Relaxed structures from a DFT study of an O vacancy near the interface of SiO2 on 4H-SiC(11-20)

They can include metastable forms and reference structures, such as a clean host or a free molecule. Learned potentials proposed many of the starting structures, and made any amorphous part.

A periodic cell (C80H4O56Si106, charge +2), relaxed in HSE06:
246
Lattice="10.6618 0 0 0 10.0772 0 0.455 0.5969 26.1351" pbc="T T T"
Si 2.819 0.205 0.628
C 2.873 2.133 0.59
C 8.142 2.146 0.557
C 4.598 7.129 0.66
C 1.093 9.544 0.74
C 6.401 9.623 0.662
Si 8.134 0.258 0.783
Si 1.062 2.676 0.803
Si 6.365 2.767 0.803
C 0.969 4.568 0.811
C 6.369 4.661 0.83
Si 4.599 5.244 0.781
Si 9.959 5.376 0.833
C 10.073 7.245 0.778
Si 6.33 7.75 0.758
Si 1.187 7.703 0.93
Si 0.152 0.205 2.244
Si 5.462 0.203 2.238
Si 3.732 2.708 2.215
Si 9.057 2.758 2.179
C 7.304 7.154 2.207
C 3.691 9.663 2.201
C 0.155 2.087 2.28
C 5.498 2.084 2.283
C 3.723 4.594 2.275
C 9.053 4.653 2.292
Si 1.945 5.194 2.324
Si 7.285 5.263 2.338
Si 3.742 7.768 2.294
Si 9.087 7.811 2.275
C 9.039 9.691 2.264
C 2.02 7.068 2.387
C 8.164 2.118 3.739
Si 2.819 0.203 3.773
Si 8.157 0.227 3.801
C 2.824 2.092 3.75
Si 1.043 2.709 3.823
Si 6.386 2.717 3.817
C 1.047 4.59 3.837
C 6.382 4.61 3.824
Si 4.61 5.231 3.82
Si 9.943 5.24 3.839
C 4.645 7.133 3.784
C 9.946 7.141 3.801
Si 6.403 7.772 3.798
C 1.052 9.637 3.771
C 6.383 9.649 3.755
Si 1.066 7.75 3.853
Si 0.16 0.192 5.331
Si 5.489 0.195 5.319
C 0.158 2.081 5.339
C 5.493 2.086 5.329
Si 3.715 2.708 5.316
Si 9.049 2.716 5.321
C 3.717 4.598 5.333
C 9.049 4.602 5.346
C 7.288 7.127 5.31
Si 3.726 7.751 5.331
Si 9.057 7.758 5.344
C 3.715 9.639 5.298
C 9.043 9.647 5.319
Si 1.944 5.225 5.366
Si 7.277 5.231 5.359
C 1.954 7.121 5.358
C 2.823 2.078 6.84
C 8.154 2.082 6.849
C 4.617 7.117 6.842
C 6.38 9.632 6.842
Si 2.824 0.186 6.852
Si 8.155 0.19 6.865
Si 1.047 2.702 6.885
Si 6.379 2.704 6.877
C 1.052 4.59 6.883
C 6.383 4.593 6.872
Si 4.61 5.223 6.874
Si 9.943 5.225 6.884
C 9.946 7.121 6.863
Si 1.058 7.744 6.888
Si 6.389 7.746 6.856
C 1.049 9.632 6.857
C 0.154 2.074 8.414
C 5.486 2.072 8.4
Si 3.71 2.695 8.388
Si 9.042 2.699 8.404
C 3.719 4.582 8.395
C 9.05 4.586 8.401
Si 1.946 5.216 8.421
Si 7.278 5.218 8.407
C 1.95 7.111 8.402
C 7.282 7.111 8.374
Si 3.723 7.735 8.381
Si 9.055 7.739 8.402
C 3.713 9.622 8.376
C 9.043 9.627 8.389
Si 0.156 10.259 8.405
Si 5.487 10.256 8.391
C 2.814 2.06 9.905
C 8.147 2.066 9.932
Si 6.373 2.689 9.948
C 1.058 4.577 9.949
C 6.388 4.576 9.931
Si 4.614 5.206 9.932
Si 9.947 5.21 9.935
C 4.622 7.098 9.887
C 9.953 7.104 9.923
Si 1.059 7.732 9.938
Si 6.394 7.73 9.91
C 1.041 9.624 9.934
C 6.375 9.619 9.917
Si 2.817 10.246 9.919
Si 8.15 10.249 9.93
Si 1.041 2.691 9.965
Si 3.696 2.676 11.438
C 7.312 7.097 11.422
Si 3.729 7.71 11.41
C 3.705 9.599 11.444
C 5.472 2.06 11.484
C 10.8 2.075 11.521
Si 9.031 2.684 11.476
C 3.724 4.556 11.459
C 9.063 4.572 11.46
Si 1.959 5.204 11.484
Si 7.288 5.2 11.459
C 1.956 7.098 11.456
Si 9.078 7.728 11.463
C 9.036 9.614 11.457
Si 5.469 10.248 11.453
Si 10.808 10.255 11.48
C 2.762 2.027 12.912
C 4.68 7.023 12.861
Si 6.412 7.729 12.921
C 8.114 2.03 13.006
Si 6.359 2.672 13.043
C 6.407 4.553 13.002
Si 4.628 5.148 12.996
Si 9.983 5.214 12.976
C 9.978 7.096 13.006
Si 1.091 7.733 13.002
C 1.024 9.608 13.009
C 6.337 9.619 12.977
Si 2.79 10.227 12.974
Si 8.115 10.211 12.991
Si 1.045 2.71 13.076
C 1.112 4.608 13.055
Si 3.863 7.671 14.332
Si 3.595 2.583 14.436
Si 9.008 2.701 14.46
C 9.071 4.578 14.482
Si 7.328 5.274 14.461
C 7.288 7.13 14.454
C 2.093 7.194 14.513
Si 9.046 7.674 14.533
C 3.746 9.515 14.451
C 9.013 9.532 14.476
Si 10.723 10.191 14.518
C 5.382 2.028 14.577
C 10.755 2.01 14.613
C 3.754 4.489 14.586
Si 2.017 5.314 14.598
Si 5.474 10.204 14.562
H 8.518 9.911 15.377
H 2.892 2.082 15.632
O 4.735 7.216 15.661
O 0.989 5.045 15.833
O 6.486 4.974 15.82
O 6.205 9.405 15.81
O 3.092 9.492 15.756
O 5.483 2.68 15.879
Si 10.038 5.265 15.926
O 9.699 6.875 15.869
Si 6.265 7.755 15.869
Si 1.844 8.408 15.923
O 0.588 9.422 15.868
O 8.489 2.3 15.985
O 0.371 2.382 16.011
Si 5.034 4.281 15.963
Si 9.722 2.732 16.97
O 9.656 4.355 17.242
O 6.793 7.31 17.334
O 1.854 7.639 17.345
O 4.499 4.688 17.431
O 9.706 1.94 18.367
O 8.45 8.821 18.644
Si 7.025 8.063 18.719
Si 1.707 7.903 18.907
Si 4.678 4.272 18.956
O 5.737 9.013 18.969
O 4.129 2.76 19.081
O 0.464 8.884 19.19
O 3.098 8.54 19.421
O 6.193 4.386 19.483
O 1.503 6.544 19.779
Si 9.624 8.954 19.753
Si 9.301 1.864 19.926
O 3.78 5.243 19.908
Si 4.488 9.103 19.938
O 7.047 7.124 20.047
O 7.852 2.517 20.193
Si 3.614 1.939 20.348
O 4.309 0.518 20.408
O 2.008 1.853 20.378
O 9.393 10.402 20.44
Si 7.211 3.925 20.648
Si 2.427 5.598 20.681
O 10.283 2.763 20.822
O 9.466 7.678 20.772
O 8.325 5.09 20.916
Si 8.214 6.692 21.078
Si 1.121 2.805 21.334
O 1.622 4.351 21.253
O 4.802 8.279 21.355
O 4.032 2.688 21.708
O 6.389 3.703 22.03
O 2.931 6.466 22.044
Si 3.997 7.527 22.446
Si 5.288 2.737 22.701
O 7.874 6.992 22.657
O 1.22 2.268 22.864
O 5.872 1.264 23.018
O 7.489 9.437 23.488
Si 8.236 8.069 23.785
O 4.335 7.889 23.921
Si 7.023 0.806 24.046
O 8.166 1.947 23.994
O 10.105 3.714 24.041
O 4.725 3.285 24.088
O 9.82 8.246 24.092
Si 0.946 3.136 24.194
O 2.267 4.086 24.367
O 7.681 4.492 24.464
Si 8.737 3.239 24.79
Si 3.675 3.798 25.176
O 7.52 7.383 25.213
O 6.373 0.641 25.538
Si 7.833 5.699 25.529
Si 3.943 8.382 25.459
Si 10.292 9 25.472
O 0.961 9.965 25.521
O 3.867 10.005 25.475
O 4.272 5.255 25.606
O 9.126 10.11 25.611
O 0.828 2.479 25.667
O 9.433 5.67 25.703
O 2.474 7.759 25.73
H 6.033 2.999 25.772
H 1.939 5.57 26.075

A periodic cell (C80H4O56Si106, charge +1, net moment 1 μB), relaxed in HSE06:
246
Lattice="10.6618 0 0 0 10.0772 0 0.455 0.5969 26.1351" pbc="T T T"
Si 2.819 0.2 0.624
C 2.869 2.132 0.592
C 8.137 2.147 0.56
C 4.585 7.136 0.65
Si 6.319 7.743 0.737
C 1.09 9.549 0.748
C 6.399 9.621 0.66
Si 8.129 0.258 0.781
Si 1.061 2.677 0.795
Si 6.362 2.772 0.799
C 0.965 4.57 0.809
C 6.364 4.664 0.829
Si 4.591 5.257 0.772
Si 9.958 5.382 0.828
C 10.076 7.249 0.783
Si 1.195 7.707 0.923
Si 0.149 0.209 2.241
Si 5.459 0.203 2.23
Si 3.727 2.711 2.207
Si 9.054 2.762 2.173
C 7.299 7.158 2.202
C 3.689 9.665 2.205
C 0.151 2.091 2.278
C 5.494 2.087 2.282
C 3.72 4.598 2.274
C 9.05 4.657 2.29
Si 1.942 5.199 2.318
Si 7.281 5.268 2.331
Si 3.743 7.768 2.275
Si 9.084 7.814 2.268
C 9.036 9.695 2.267
C 2.018 7.072 2.39
C 8.161 2.121 3.74
Si 2.818 0.205 3.767
Si 8.153 0.23 3.798
C 2.821 2.096 3.75
Si 1.04 2.712 3.817
Si 6.382 2.721 3.81
C 1.044 4.594 3.835
C 6.378 4.614 3.822
Si 4.606 5.236 3.813
Si 9.94 5.244 3.834
C 4.641 7.137 3.781
C 9.943 7.145 3.801
Si 1.065 7.753 3.847
Si 6.4 7.774 3.788
C 1.049 9.641 3.773
C 6.38 9.653 3.754
Si 0.157 0.196 5.327
Si 5.486 0.198 5.314
C 0.154 2.085 5.337
C 5.489 2.09 5.327
Si 3.71 2.712 5.31
Si 9.045 2.72 5.316
C 3.714 4.602 5.332
C 9.046 4.606 5.345
C 7.285 7.131 5.308
Si 3.724 7.754 5.324
Si 9.054 7.762 5.339
C 3.712 9.643 5.298
C 9.04 9.651 5.319
Si 1.94 5.23 5.361
Si 7.273 5.235 5.353
C 1.95 7.125 5.358
Si 2.821 0.189 6.848
C 2.82 2.083 6.839
C 8.151 2.087 6.848
C 4.614 7.121 6.841
C 6.377 9.636 6.84
Si 8.152 0.194 6.861
Si 1.043 2.706 6.88
Si 6.375 2.708 6.872
C 1.049 4.594 6.882
C 6.38 4.597 6.87
Si 4.606 5.227 6.87
Si 9.939 5.229 6.88
C 9.942 7.125 6.862
Si 1.055 7.748 6.884
Si 6.385 7.749 6.851
C 1.045 9.636 6.856
C 0.15 2.078 8.412
C 5.483 2.076 8.398
Si 3.706 2.699 8.385
Si 9.038 2.703 8.401
C 3.715 4.587 8.394
C 9.047 4.591 8.399
Si 1.942 5.22 8.418
Si 7.274 5.222 8.404
C 1.946 7.116 8.402
C 7.279 7.116 8.373
Si 3.72 7.739 8.378
Si 9.051 7.742 8.399
C 3.709 9.627 8.375
C 9.039 9.631 8.388
Si 0.152 10.263 8.402
Si 5.484 10.26 8.387
C 2.81 2.064 9.903
C 8.143 2.07 9.931
Si 6.369 2.693 9.946
C 1.054 4.582 9.948
C 6.385 4.581 9.93
Si 4.61 5.21 9.931
Si 9.943 5.214 9.934
C 4.618 7.103 9.887
C 9.949 7.109 9.923
Si 1.056 7.736 9.937
Si 6.391 7.734 9.909
C 1.037 9.628 9.933
C 6.371 9.623 9.914
Si 2.813 10.25 9.917
Si 8.147 10.253 9.928
Si 1.037 2.695 9.963
Si 3.692 2.68 11.437
C 7.307 7.101 11.422
Si 3.725 7.714 11.411
C 3.701 9.603 11.442
C 5.468 2.065 11.48
C 10.796 2.08 11.518
Si 9.027 2.689 11.475
C 3.72 4.561 11.459
C 9.059 4.577 11.46
Si 1.955 5.208 11.484
Si 7.283 5.205 11.459
C 1.951 7.102 11.456
Si 9.074 7.732 11.463
C 9.032 9.619 11.455
Si 5.466 10.252 11.45
Si 10.804 10.258 11.479
C 2.757 2.032 12.909
C 4.675 7.028 12.862
Si 6.407 7.732 12.925
C 8.111 2.035 13.004
Si 6.355 2.676 13.04
C 6.403 4.558 13.001
Si 4.623 5.152 13.001
Si 9.978 5.218 12.977
C 9.973 7.101 13.005
Si 1.088 7.737 13.007
C 1.02 9.612 13.006
C 6.332 9.622 12.973
Si 2.785 10.232 12.973
Si 8.111 10.214 12.991
Si 1.04 2.714 13.075
C 1.108 4.613 13.054
Si 3.857 7.676 14.336
Si 3.592 2.588 14.435
C 3.738 9.52 14.447
Si 9.005 2.705 14.461
C 9.065 4.582 14.481
Si 7.32 5.279 14.467
C 7.281 7.136 14.459
C 2.088 7.199 14.516
Si 9.04 7.677 14.536
C 9.009 9.535 14.474
Si 10.721 10.193 14.517
C 5.379 2.032 14.569
C 10.752 2.013 14.61
C 3.751 4.492 14.591
Si 2.014 5.319 14.602
Si 5.467 10.208 14.557
H 8.516 9.915 15.376
H 2.89 2.081 15.629
O 4.732 7.225 15.659
O 3.086 9.499 15.75
O 0.982 5.044 15.828
O 6.478 4.975 15.822
O 6.201 9.417 15.801
O 5.486 2.677 15.869
Si 10.033 5.266 15.93
O 9.695 6.876 15.865
Si 6.26 7.768 15.884
Si 1.842 8.409 15.942
O 0.585 9.424 15.863
O 8.489 2.3 15.983
O 0.368 2.385 16.006
Si 5.03 4.275 15.98
Si 9.721 2.728 16.976
O 9.649 4.353 17.237
O 6.788 7.336 17.342
O 1.846 7.637 17.349
O 4.494 4.657 17.444
O 9.714 1.933 18.363
Si 7.009 8.081 18.747
O 8.447 8.824 18.651
Si 1.729 7.893 18.932
Si 4.661 4.245 18.983
O 5.729 9.018 19.013
O 4.16 2.712 19.087
O 0.468 8.872 19.18
O 3.119 8.545 19.391
O 6.186 4.373 19.489
O 1.511 6.527 19.769
Si 9.633 8.942 19.752
Si 9.309 1.855 19.93
O 3.747 5.197 19.908
O 7.069 7.096 20.033
Si 4.491 9.045 20.041
O 7.858 2.512 20.173
O 2.009 1.869 20.37
Si 3.619 1.905 20.36
O 9.403 10.395 20.438
O 4.293 0.485 20.462
Si 7.21 3.914 20.649
Si 2.44 5.633 20.746
O 10.285 2.758 20.82
O 9.471 7.669 20.771
O 8.328 5.073 20.924
Si 8.221 6.677 21.079
Si 1.129 2.824 21.328
O 1.601 4.366 21.269
O 4.83 8.209 21.373
O 4.028 2.691 21.708
O 6.409 3.665 22.035
O 2.932 6.498 22.04
Si 4.378 7.122 22.476
Si 5.282 2.727 22.697
O 7.911 6.979 22.666
O 1.21 2.268 22.86
O 5.866 1.255 23.02
O 7.506 9.44 23.492
Si 8.244 8.069 23.781
O 4.344 7.92 23.903
Si 7.015 0.801 24.04
O 8.162 1.942 24.001
O 10.1 3.716 24.047
O 4.728 3.265 24.095
O 9.825 8.245 24.102
Si 0.943 3.133 24.186
O 2.263 4.079 24.375
O 7.675 4.489 24.47
Si 8.732 3.237 24.786
Si 3.675 3.793 25.168
O 7.521 7.392 25.224
Si 3.94 8.377 25.38
O 6.374 0.646 25.539
Si 7.826 5.703 25.523
Si 10.299 9.002 25.471
O 0.962 9.972 25.531
O 3.863 10.01 25.487
O 4.267 5.243 25.614
O 9.133 10.112 25.619
O 0.819 2.481 25.666
O 9.426 5.674 25.705
O 2.472 7.762 25.738
H 6.029 3 25.772
H 1.935 5.573 26.073

A periodic cell (C80H4O56Si106), relaxed in HSE06:
246
Lattice="10.6618 0 0 0 10.0772 0 0.455 0.5969 26.1351" pbc="T T T"
C 8.113 2.116 0.542
Si 2.817 0.134 0.608
C 2.835 2.064 0.592
C 6.428 9.522 0.619
Si 8.13 0.21 0.727
Si 4.587 5.182 0.737
C 4.571 7.068 0.665
C 10.07 7.211 0.742
Si 6.358 7.622 0.681
C 1.094 9.498 0.733
Si 1.033 2.624 0.775
Si 6.34 2.725 0.784
C 0.947 4.521 0.793
C 6.349 4.593 0.843
Si 9.937 5.344 0.807
Si 1.203 7.655 0.866
Si 9.031 2.722 2.148
Si 5.459 0.142 2.165
Si 0.142 0.158 2.217
Si 3.706 2.656 2.19
C 3.695 4.541 2.249
C 7.289 7.104 2.233
Si 3.732 7.704 2.248
Si 9.066 7.765 2.238
C 3.684 9.607 2.19
C 9.029 9.651 2.235
C 0.13 2.043 2.265
C 5.47 2.029 2.264
C 9.04 4.613 2.284
Si 1.924 5.152 2.296
Si 7.264 5.22 2.327
C 1.997 7.023 2.364
Si 2.811 0.157 3.744
C 2.803 2.049 3.741
C 8.143 2.08 3.725
C 6.367 9.609 3.726
Si 8.139 0.187 3.761
Si 1.022 2.669 3.796
Si 6.361 2.674 3.787
C 1.028 4.552 3.823
C 6.36 4.564 3.823
Si 4.589 5.191 3.787
Si 9.924 5.206 3.815
C 4.625 7.091 3.774
C 9.93 7.106 3.786
Si 1.05 7.71 3.817
Si 6.392 7.725 3.77
C 1.04 9.599 3.759
Si 0.143 0.158 5.304
Si 5.474 0.159 5.283
C 0.137 2.049 5.325
C 5.471 2.051 5.316
Si 3.693 2.674 5.291
Si 9.026 2.684 5.293
C 3.698 4.564 5.319
C 9.029 4.572 5.335
Si 1.925 5.194 5.341
Si 7.254 5.2 5.341
C 1.934 7.09 5.344
C 7.266 7.096 5.312
Si 3.711 7.715 5.306
Si 9.036 7.726 5.316
C 3.699 9.604 5.288
C 9.024 9.616 5.299
Si 2.807 0.159 6.831
Si 8.136 0.164 6.838
C 2.803 2.053 6.83
C 8.134 2.058 6.835
C 4.596 7.092 6.839
Si 6.369 7.719 6.842
C 1.03 9.607 6.845
C 6.36 9.608 6.828
Si 1.026 2.677 6.861
Si 6.357 2.678 6.853
C 1.032 4.566 6.871
C 6.362 4.567 6.867
Si 4.589 5.197 6.853
Si 9.921 5.201 6.862
C 9.925 7.098 6.852
Si 1.039 7.718 6.865
C 5.465 2.054 8.388
C 10.795 2.057 8.402
Si 3.688 2.676 8.37
Si 9.02 2.681 8.382
C 3.698 4.565 8.386
C 9.029 4.57 8.39
Si 1.924 5.198 8.402
Si 7.255 5.2 8.395
C 1.928 7.094 8.396
C 7.26 7.095 8.377
Si 3.704 7.716 8.372
Si 9.034 7.721 8.384
C 3.692 9.604 8.371
C 9.022 9.61 8.376
Si 5.467 10.237 8.371
Si 10.798 10.24 8.385
C 2.792 2.049 9.896
C 8.124 2.057 9.918
Si 1.018 2.68 9.948
Si 6.349 2.679 9.93
C 1.035 4.569 9.94
C 6.366 4.568 9.93
Si 4.591 5.195 9.921
Si 9.924 5.201 9.918
C 4.598 7.089 9.895
C 9.93 7.096 9.916
Si 1.039 7.722 9.929
Si 6.373 7.719 9.909
C 1.018 9.613 9.927
C 6.352 9.609 9.91
Si 2.796 10.234 9.91
Si 8.128 10.239 9.911
Si 3.67 2.671 11.426
C 9.039 4.571 11.448
C 7.286 7.096 11.436
Si 3.709 7.705 11.423
C 3.682 9.595 11.448
C 9.011 9.614 11.445
Si 5.446 10.243 11.444
C 5.447 2.058 11.469
C 10.776 2.072 11.51
Si 9.007 2.683 11.457
C 3.701 4.554 11.452
Si 1.935 5.202 11.473
Si 7.263 5.2 11.458
C 1.935 7.096 11.458
Si 9.056 7.728 11.452
Si 10.786 10.25 11.469
C 2.732 2.025 12.902
C 4.653 7.028 12.893
Si 6.387 7.732 12.945
C 8.088 2.04 12.987
Si 6.333 2.678 13.022
C 1.084 4.614 13.043
C 6.383 4.563 13.01
Si 4.602 5.151 12.993
Si 9.954 5.224 12.96
C 9.958 7.107 12.993
Si 1.077 7.737 13.01
C 1 9.613 13.005
C 6.307 9.621 12.974
Si 2.766 10.223 12.982
Si 8.087 10.22 12.976
Si 1.016 2.716 13.065
Si 3.572 2.586 14.418
Si 8.976 2.727 14.438
Si 3.859 7.676 14.39
C 5.359 2.032 14.541
C 9.039 4.607 14.466
Si 7.288 5.298 14.486
C 2.078 7.199 14.535
C 7.264 7.158 14.495
Si 9.024 7.697 14.514
C 3.711 9.516 14.48
C 8.99 9.552 14.457
Si 10.699 10.211 14.509
C 10.719 2.033 14.604
C 3.728 4.488 14.569
Si 1.996 5.319 14.589
Si 5.443 10.215 14.558
H 8.492 9.927 15.359
H 2.883 2.078 15.62
O 4.76 7.264 15.724
O 5.489 2.681 15.832
O 0.963 5.048 15.813
O 6.431 5.006 15.846
O 9.707 6.92 15.835
O 3.058 9.47 15.79
O 6.2 9.468 15.811
Si 10.02 5.313 15.896
O 0.562 9.454 15.856
O 8.441 2.348 15.958
O 0.315 2.426 16
Si 4.996 4.263 15.958
Si 6.291 7.826 15.963
Si 1.786 8.4 15.97
Si 9.66 2.821 16.946
O 9.597 4.441 17.203
O 4.349 4.546 17.391
O 6.914 7.521 17.432
O 1.654 7.63 17.378
O 9.608 2.128 18.369
Si 4.557 4.226 18.947
Si 7.103 8.178 18.914
Si 1.73 7.814 18.983
O 8.569 8.876 19.011
O 5.819 9.159 19.094
O 3.321 8.027 19.223
O 4.045 2.755 19.289
O 6.115 4.309 19.331
O 0.599 8.916 19.377
O 3.598 10.408 19.628
O 3.725 5.273 19.813
Si 4.392 9.051 19.845
O 1.442 6.527 19.934
Si 9.304 2.175 19.953
Si 9.803 9.231 20.022
O 1.71 2.073 20.243
O 7.013 7.151 20.152
Si 3.281 1.741 20.253
O 7.786 2.575 20.284
O 9.66 0.697 20.455
Si 6.801 3.773 20.696
O 10.188 3.262 20.752
Si 2.546 5.713 20.811
Si 1.01 3.041 21.327
O 1.784 4.447 21.449
O 9.683 8.43 21.411
O 4.639 8.682 21.4
O 7.437 5.027 21.464
O 5.692 3.251 21.724
Si 6.877 6.537 21.657
O 3.687 1.727 21.815
O 3.291 6.517 22.008
Si 4.658 7.354 22.347
Si 4.956 2.198 22.674
O 7.925 7.135 22.747
O 1.025 2.34 22.795
Si 8.931 8.392 22.831
O 5.9 0.956 23.011
O 8.018 9.673 23.144
Si 7.19 0.712 23.949
O 4.544 7.847 23.904
O 8.069 2.069 23.964
O 4.506 2.897 24.044
O 10.075 8.256 23.979
O 10.051 3.782 24.078
Si 0.866 3.145 24.184
O 2.223 4.038 24.38
O 7.602 4.58 24.468
Si 8.656 3.328 24.784
Si 3.639 3.666 25.145
Si 4.011 8.322 25.356
Si 10.299 8.963 25.41
O 6.495 10.487 25.407
Si 7.785 5.795 25.546
O 7.474 7.412 25.499
O 0.977 9.925 25.526
O 3.896 9.961 25.473
O 9.167 10.114 25.547
O 0.774 2.442 25.643
O 4.34 5.082 25.552
H 6.024 2.898 25.748
O 9.39 5.63 25.713
O 2.514 7.728 25.684
H 1.923 5.52 26.057
